Relaxed structures from a DFT study of Be on Ga's site at the Ga core of the 90° Shockley partial in GaAs (F-43m)

They can include metastable forms and reference structures, such as a clean host or a free molecule. Learned potentials proposed many of the starting structures, and made any amorphous part.

The defect in the dipole's cell (As288BeGa287, net moment 1 μB), relaxed in r2SCAN:
576
Lattice="19.6274 -19.6999 0.0151 21.968 19.6999 -0.0305 0 0 16.0337" pbc="T T T"
As 20.442 -16.825 0.012
Ga 22.737 -15.999 0.013
As 15.682 -13.532 0.011
As 22.632 -13.541 0.008
Ga 18.006 -12.713 0.012
As 10.98 -10.252 0.022
As 17.972 -10.252 0.008
Ga 20.294 -9.438 0.006
As 20.326 -6.978 0.005
As 27.202 -6.995 -0.001
Ga 22.644 -6.156 0.001
Ga 29.504 -6.204 0.018
Ga 8.606 -6.107 0.016
Ga 15.704 -6.146 0
As 22.763 -3.694 -0.001
As 29.561 -3.745 0.011
As 8.526 -3.644 0.018
Ga 3.817 -2.861 0.016
Ga 18.188 -2.873 -0.001
As 18.519 -0.427 -0.004
Ga 1.118 0.417 0.023
As 35.447 2.826 0.004
As 21.132 2.871 -0.007
Ga 16.612 3.735 -0.01
Ga 23.466 3.71 -0.009
Ga 37.761 3.71 -0.011
As 30.6 6.106 0.03
As 16.691 6.175 0
As 23.578 6.165 -0.004
Ga 18.988 6.982 -0.006
Ga 25.909 6.98 0.001
Ga 32.939 6.958 0
As 12.123 9.389 -0.014
As 19.016 9.431 0.001
As 25.948 9.442 -0.002
Ga 14.415 10.191 0.023
Ga 21.314 10.261 -0.007
Ga 28.275 10.268 0.01
As 21.281 12.718 -0.01
As 28.255 12.734 -0.005
Ga 16.682 13.458 -0.01
Ga 23.584 13.545 -0.012
As 23.479 16 -0.021
Ga 18.849 16.797 -0.02
As 3.463 -0.413 0.082
Ga 7.978 0.508 0.075
Ga 30.585 3.62 0.084
As 14.399 12.634 0.067
Ga 31.871 -3.018 0.214
Ga 13.931 0.639 0.2
As 32.429 -0.627 0.724
Ga 11.491 0.707 1.463
As 34.723 -0.617 1.742
As 10.881 3.044 1.775
Ga 12.177 -6.067 1.949
As 12.236 -3.585 1.866
As 28.788 -0.475 1.947
Ga 24.322 0.427 1.93
Ga 6.534 3.746 1.924
Ga 8.73 6.979 1.897
As 16.987 -16.817 2.012
Ga 19.295 -15.987 2.016
As 19.175 -13.534 2.013
As 26.059 -13.511 1.988
Ga 14.474 -12.746 2.017
Ga 21.483 -12.719 2.009
As 14.468 -10.263 2.01
As 21.443 -10.263 2.007
As 28.31 -10.281 1.981
Ga 30.611 -9.516 1.995
Ga 9.816 -9.391 2.03
Ga 16.804 -9.437 2.014
Ga 23.747 -9.438 2.004
As 30.604 -7.086 2.006
As 16.842 -6.968 2.018
As 23.771 -6.984 2.004
As 9.827 -6.9 2.018
Ga 19.18 -6.157 2.01
Ga 26.076 -6.179 1.999
As 5.037 -3.661 2.027
As 19.305 -3.695 2.014
As 26.166 -3.72 1.996
Ga 35.105 -3.037 2.007
Ga 21.642 -2.861 1.999
Ga 28.469 -2.934 2.012
Ga 14.664 -2.836 1.976
As 21.964 -0.411 1.981
Ga 17.455 0.424 2.004
Ga 39.277 0.431 1.971
As 4.268 2.876 1.993
As 17.693 2.873 1.997
As 24.63 2.873 1.985
Ga 34.156 3.574 2.008
Ga 20.006 3.699 1.997
Ga 27.005 3.671 1.996
Ga 13.154 3.822 1.977
As 27.085 6.14 1.999
As 34.101 6.074 1.995
As 13.256 6.24 1.993
As 20.119 6.153 1.999
Ga 29.434 6.945 2.04
Ga 15.559 6.979 2.007
Ga 22.429 6.988 2
As 15.575 9.415 2.022
As 22.47 9.446 1.999
As 29.461 9.432 2.014
Ga 17.864 10.237 2.005
Ga 24.785 10.275 2
As 17.83 12.685 2.005
As 24.765 12.736 1.995
Ga 20.115 13.522 1.995
Ga 27.084 13.577 2.001
As 20.007 15.976 1.983
Ga 22.287 16.817 1.98
As 21.965 19.273 1.985
Ga 32.888 -6.307 2.113
Ga 7.358 -2.774 2.055
As 15.134 -0.407 2.057
Ga 4.674 0.432 2.062
As 31.707 2.772 2.137
As 32.854 -3.874 2.238
As 7.072 -0.319 2.189
Ga 31.033 0.397 2.452
As 11.761 -0.366 3.694
Ga 11.175 -2.766 3.919
As 38.08 -0.43 3.915
Ga 27.642 0.406 3.901
Ga 35.696 0.414 3.88
Ga 9.868 3.8 3.896
As 9.838 6.234 3.934
As 20.453 -16.823 4.016
Ga 22.75 -15.997 4.013
As 15.679 -13.544 4.016
As 22.626 -13.546 4.013
Ga 18.004 -12.721 4.015
Ga 24.92 -12.727 4
As 10.981 -10.262 4.028
As 17.974 -10.262 4.013
As 24.868 -10.28 4.006
Ga 27.167 -9.493 3.988
Ga 13.306 -9.393 4.008
Ga 20.295 -9.445 4.01
As 27.16 -7.055 4.001
As 20.329 -6.986 4.009
As 13.325 -6.904 3.988
Ga 29.467 -6.339 4.009
Ga 22.643 -6.157 4.005
Ga 15.681 -6.114 4.018
Ga 8.672 -6.002 4.029
As 29.459 -3.921 3.999
As 36.237 -3.769 4.031
As 22.759 -3.7 4
As 15.774 -3.644 4.027
As 8.693 -3.493 4.032
Ga 3.791 -2.872 4.018
Ga 18.156 -2.853 4.011
Ga 25.074 -2.878 3.996
As 3.46 -0.418 4.014
As 25.343 -0.423 3.97
Ga 1.139 0.422 3.993
Ga 20.847 0.422 4.007
As 28.145 2.829 4.023
As 14.262 2.885 3.953
As 21.14 2.872 3.997
As 35.418 2.857 3.996
As 7.577 3.007 3.987
Ga 16.563 3.69 3.999
Ga 23.476 3.703 3.991
Ga 37.758 3.698 3.978
As 16.673 6.142 4.009
As 23.59 6.164 3.998
Ga 32.94 6.944 4.009
Ga 12.126 7.013 3.998
Ga 18.973 6.961 4.004
Ga 25.921 6.988 4
As 12.125 9.442 4.006
As 19.008 9.414 4.005
As 25.967 9.458 4
Ga 14.433 10.19 4.035
Ga 21.305 10.251 4.004
Ga 28.299 10.302 4.01
As 21.272 12.707 3.999
As 28.306 12.786 4
Ga 16.686 13.48 4.017
Ga 23.574 13.534 3.996
As 23.461 15.989 3.986
Ga 18.852 16.817 3.98
As 18.484 -0.405 4.053
Ga 14.047 0.425 4.073
Ga 30.568 3.612 4.132
As 30.595 6.098 4.073
As 14.421 12.621 4.077
Ga 31.668 -3.046 4.242
Ga 8.066 0.623 4.297
As 31.152 -0.64 4.77
Ga 10.293 0.616 5.358
As 28.848 -0.623 5.76
As 34.78 -0.48 5.928
Ga 39.257 0.419 5.929
As 10.932 2.937 5.901
As 16.966 -16.825 6.016
Ga 19.281 -15.999 6.018
As 19.166 -13.543 6.022
As 26.045 -13.503 6.025
Ga 14.512 -12.704 6.021
Ga 21.476 -12.728 6.019
As 21.435 -10.271 6.017
As 28.308 -10.262 6.001
As 14.487 -10.236 6.009
Ga 30.608 -9.487 6.027
Ga 9.816 -9.393 6.031
Ga 16.819 -9.426 6.015
Ga 23.738 -9.448 6.008
As 30.602 -7.055 6.037
As 16.855 -6.965 6.009
As 23.756 -6.997 6.011
As 9.827 -6.901 6.03
Ga 19.189 -6.154 6.01
Ga 26.062 -6.21 6.007
Ga 12.174 -6.053 6.01
As 26.127 -3.761 6.008
As 5.001 -3.698 6.016
As 19.313 -3.696 6.004
As 12.226 -3.564 6.01
Ga 28.425 -3.029 5.984
Ga 21.649 -2.865 6.005
Ga 35.079 -2.945 6.018
Ga 7.305 -2.807 6.02
As 21.97 -0.416 6.004
Ga 24.293 0.438 5.99
As 4.238 2.878 6.015
As 17.683 2.867 6.006
As 24.611 2.883 6.005
Ga 13.22 3.72 5.978
Ga 20.002 3.689 6
Ga 26.969 3.699 5.999
Ga 34.237 3.69 6.039
Ga 6.504 3.757 6.017
As 20.117 6.147 6.006
As 13.251 6.168 5.989
As 27.073 6.16 6.012
As 34.156 6.153 6.012
Ga 8.711 6.998 5.958
Ga 15.548 6.959 6.017
Ga 22.429 6.977 6.003
Ga 29.418 6.973 6.048
As 15.572 9.401 6.037
As 22.466 9.435 6.005
As 29.455 9.45 6.023
Ga 17.865 10.22 6.01
Ga 24.781 10.258 6.004
As 17.839 12.667 6.009
As 24.751 12.717 5.999
Ga 20.117 13.529 6.001
Ga 27.066 13.548 5.998
As 20.008 15.988 5.989
Ga 22.292 16.827 5.989
As 21.984 19.287 5.965
Ga 32.897 -6.293 6.091
Ga 14.637 -2.783 6.055
As 6.752 -0.399 6.1
Ga 4.472 0.417 6.059
Ga 17.319 0.423 6.069
As 32.867 -3.858 6.171
As 14.93 -0.333 6.203
As 31.908 2.824 6.152
Ga 32.551 0.442 6.459
As 10.193 -0.386 7.652
Ga 10.813 -2.771 7.919
As 25.498 -0.422 7.932
Ga 27.892 0.418 7.894
Ga 35.935 0.39 7.884
Ga 9.87 3.775 7.932
As 20.435 -16.826 8.028
Ga 22.727 -15.997 8.028
As 15.684 -13.533 8.028
As 22.627 -13.54 8.025
Ga 18.008 -12.713 8.029
Ga 24.91 -12.681 8.018
As 10.98 -10.251 8.039
As 17.973 -10.252 8.024
As 24.88 -10.237 8.016
Ga 13.315 -9.415 8.016
Ga 20.295 -9.438 8.022
Ga 27.184 -9.441 8.005
As 20.326 -6.977 8.02
As 27.201 -6.992 8.015
As 13.354 -6.94 7.993
Ga 22.644 -6.155 8.017
Ga 29.505 -6.203 8.034
Ga 8.595 -6.114 8.036
Ga 15.704 -6.141 8.016
As 36.23 -3.794 8.005
As 8.504 -3.658 8.037
As 15.83 -3.684 8.01
As 22.762 -3.693 8.013
As 29.561 -3.744 8.028
Ga 3.812 -2.864 8.033
Ga 18.189 -2.869 8.014
Ga 25.083 -2.867 8.007
As 18.533 -0.424 8.01
As 38.234 -0.435 7.969
Ga 1.111 0.416 8.042
Ga 20.851 0.424 7.996
As 35.45 2.827 8.021
As 7.628 2.881 8.002
As 21.132 2.872 8.01
As 28.18 2.857 7.981
As 14.355 3.003 8.007
Ga 23.464 3.709 8.008
Ga 37.765 3.709 8.006
Ga 16.635 3.754 8.015
As 30.6 6.106 8.047
As 9.838 6.207 7.963
As 16.707 6.188 8.02
As 23.578 6.163 8.013
Ga 12.134 6.979 7.993
Ga 18.999 6.992 8.013
Ga 25.908 6.977 8.018
Ga 32.938 6.959 8.017
As 12.131 9.411 8.003
As 19.021 9.439 8.018
As 25.945 9.438 8.015
Ga 14.426 10.204 8.041
Ga 21.318 10.265 8.01
Ga 28.271 10.263 8.028
As 21.281 12.72 8.007
As 28.246 12.726 8.012
Ga 16.687 13.463 8.007
Ga 23.583 13.545 8.005
As 23.475 16 7.996
Ga 18.852 16.799 7.997
As 3.452 -0.414 8.101
Ga 7.904 0.404 8.084
Ga 30.584 3.62 8.101
As 14.403 12.644 8.084
Ga 31.872 -3.017 8.231
Ga 13.88 0.623 8.287
As 32.43 -0.627 8.741
Ga 11.639 0.626 9.324
As 34.724 -0.616 9.759
As 12.239 -3.56 9.875
Ga 24.324 0.427 9.946
As 10.96 2.938 9.926
As 16.99 -16.816 10.032
Ga 19.298 -15.987 10.038
As 19.176 -13.534 10.031
As 26.047 -13.506 10.007
Ga 14.475 -12.745 10.033
Ga 21.484 -12.719 10.03
As 14.468 -10.263 10.026
As 21.443 -10.262 10.025
As 28.305 -10.26 10.006
Ga 30.613 -9.51 10.018
Ga 9.817 -9.387 10.047
Ga 16.805 -9.436 10.031
Ga 23.746 -9.437 10.026
As 30.604 -7.082 10.024
As 16.843 -6.967 10.033
As 23.77 -6.983 10.021
As 9.829 -6.894 10.034
Ga 19.18 -6.155 10.026
Ga 26.076 -6.18 10.02
Ga 12.178 -6.045 9.963
As 5.027 -3.668 10.045
As 19.306 -3.694 10.029
As 26.165 -3.72 10.014
Ga 35.106 -3.036 10.025
Ga 21.643 -2.859 10.015
Ga 28.468 -2.934 10.029
Ga 14.682 -2.807 9.993
As 28.786 -0.475 9.963
As 21.97 -0.41 9.995
Ga 17.499 0.415 10.038
Ga 39.282 0.431 9.994
As 4.241 2.872 10.018
As 17.705 2.871 10.021
As 24.631 2.874 10.001
Ga 34.157 3.574 10.025
Ga 20.009 3.7 10.019
Ga 27.004 3.672 10.013
Ga 6.495 3.754 9.982
Ga 13.201 3.822 9.983
As 27.085 6.141 10.016
As 34.102 6.075 10.012
As 13.265 6.24 10.018
As 20.124 6.155 10.018
Ga 8.706 7.008 9.968
Ga 15.568 6.985 10.024
Ga 22.431 6.988 10.018
As 15.579 9.42 10.041
As 22.47 9.446 10.017
As 29.462 9.434 10.031
Ga 17.868 10.24 10.023
Ga 24.785 10.273 10.018
As 17.832 12.688 10.023
As 24.762 12.734 10.013
Ga 20.117 13.525 10.013
Ga 27.08 13.572 10.019
As 20.008 15.978 10.001
Ga 22.289 16.818 10
As 21.972 19.276 10.012
Ga 32.889 -6.305 10.131
Ga 7.346 -2.787 10.083
As 15.213 -0.4 10.066
Ga 4.655 0.427 10.089
Ga 29.434 6.946 10.057
As 7.038 -0.336 10.231
As 31.707 2.772 10.154
As 32.854 -3.872 10.256
Ga 31.031 0.397 10.468
As 11.751 -0.343 11.655
Ga 11.187 -2.733 11.934
As 38.079 -0.43 11.933
Ga 27.642 0.406 11.918
Ga 35.695 0.415 11.897
As 20.456 -16.823 12.042
As 15.679 -13.544 12.033
As 22.627 -13.547 12.035
Ga 18.004 -12.721 12.033
Ga 24.921 -12.727 12.034
As 10.982 -10.261 12.043
As 17.974 -10.261 12.03
As 24.869 -10.28 12.026
Ga 27.167 -9.492 12.024
Ga 13.306 -9.389 12.022
Ga 20.295 -9.444 12.029
As 27.16 -7.054 12.024
As 20.329 -6.985 12.026
As 13.326 -6.9 11.998
Ga 29.466 -6.338 12.028
Ga 22.642 -6.156 12.023
Ga 15.683 -6.113 12.035
Ga 8.675 -5.997 12.045
As 29.458 -3.921 12.017
As 36.237 -3.768 12.048
As 22.759 -3.699 12.018
As 15.78 -3.646 12.04
As 8.702 -3.489 12.05
Ga 3.794 -2.872 12.04
Ga 18.162 -2.853 12.03
Ga 25.073 -2.877 12.014
As 25.342 -0.422 11.988
Ga 1.147 0.423 12.024
Ga 14.05 0.407 12.04
Ga 20.872 0.422 12.034
As 28.145 2.83 12.04
As 14.262 2.876 11.979
As 21.147 2.873 12.018
As 35.418 2.858 12.013
As 7.571 3.006 12.012
Ga 16.558 3.687 12.016
Ga 23.48 3.705 12.011
Ga 37.759 3.698 11.996
Ga 9.861 3.801 11.982
As 16.674 6.14 12.027
As 9.84 6.234 11.965
As 23.592 6.166 12.016
Ga 32.94 6.945 12.025
Ga 12.127 7.015 12.021
Ga 18.973 6.961 12.02
Ga 25.923 6.99 12.018
As 12.125 9.443 12.026
As 19.008 9.414 12.023
As 25.969 9.46 12.017
Ga 21.306 10.252 12.021
Ga 28.3 10.304 12.027
As 21.273 12.708 12.017
As 28.309 12.789 12.017
Ga 16.686 13.48 12.035
Ga 23.575 13.536 12.014
As 23.463 15.99 12.006
Ga 18.852 16.818 11.998
Ga 22.753 -15.997 12.05
As 3.473 -0.416 12.056
As 18.525 -0.41 12.079
Ga 30.568 3.612 12.149
As 30.595 6.099 12.09
Ga 14.433 10.192 12.053
As 14.421 12.622 12.095
Ga 31.667 -3.046 12.259
Ga 8.088 0.623 12.31
As 31.151 -0.64 12.787
Ga 10.34 0.701 13.333
As 28.847 -0.623 13.777
As 34.777 -0.481 13.944
Ga 39.256 0.419 13.947
As 16.965 -16.825 14.034
Ga 19.281 -15.998 14.04
As 19.166 -13.543 14.04
As 26.058 -13.509 14.045
Ga 14.511 -12.703 14.036
Ga 21.477 -12.728 14.04
As 21.435 -10.271 14.035
As 28.313 -10.282 14.026
As 14.486 -10.235 14.023
Ga 9.818 -9.393 14.047
Ga 16.819 -9.427 14.032
Ga 23.738 -9.449 14.029
As 16.855 -6.966 14.026
As 23.756 -6.997 14.029
As 9.83 -6.901 14.044
Ga 19.189 -6.155 14.029
Ga 26.062 -6.208 14.027
Ga 12.177 -6.058 14.022
As 26.126 -3.76 14.026
As 5.014 -3.689 14.035
As 19.315 -3.699 14.024
As 12.231 -3.571 14.017
Ga 28.424 -3.029 14.002
Ga 21.651 -2.865 14.025
Ga 35.078 -2.946 14.035
Ga 7.323 -2.799 14.039
As 21.98 -0.417 14.033
Ga 24.3 0.438 14.014
As 4.267 2.883 14.044
As 17.682 2.866 14.022
As 24.615 2.883 14.024
As 10.842 3 14.044
Ga 13.141 3.713 13.963
Ga 20.004 3.69 14.018
Ga 26.972 3.7 14.018
As 20.117 6.148 14.023
As 13.244 6.163 14.008
As 27.075 6.161 14.03
As 34.155 6.153 14.028
Ga 8.737 6.97 14.026
Ga 15.537 6.955 14.029
Ga 22.429 6.978 14.02
As 22.468 9.436 14.022
As 29.456 9.452 14.039
Ga 17.862 10.218 14.027
Ga 24.784 10.262 14.021
As 17.838 12.665 14.026
As 24.756 12.721 14.017
Ga 20.115 13.528 14.019
Ga 27.074 13.555 14.015
As 20.008 15.987 14.006
Ga 22.291 16.826 14.008
As 21.982 19.285 13.986
Ga 30.606 -9.49 14.05
As 30.602 -7.058 14.055
Ga 32.896 -6.295 14.109
Ga 14.639 -2.8 14.067
Ga 4.514 0.427 14.095
Ga 17.338 0.424 14.074
Ga 6.545 3.748 14.077
Ga 34.236 3.69 14.055
Ga 29.419 6.974 14.066
As 15.569 9.397 14.054
As 32.866 -3.859 14.189
As 6.814 -0.383 14.15
As 14.939 -0.347 14.179
As 31.907 2.824 14.168
Ga 32.55 0.442 14.476
As 10.321 -0.371 15.658
Ga 10.85 -2.776 15.942
Ga 27.896 0.418 15.913
Ga 35.931 0.39 15.899
Be 9.863 3.795 15.935
Ga 24.919 -12.688 16.034
As 24.883 -10.241 16.033
Ga 13.315 -9.419 16.032
Ga 27.189 -9.445 16.022
As 13.354 -6.945 16.008
As 36.227 -3.798 16.021
As 15.828 -3.688 16.028
Ga 25.083 -2.866 16.025
As 25.502 -0.422 15.954
As 38.228 -0.438 15.983
Ga 20.846 0.423 16.017
As 28.182 2.857 15.999
As 7.793 2.967 16.022
As 14.297 3.028 16.011
As 9.841 6.049 15.979
Ga 12.081 6.95 16.004
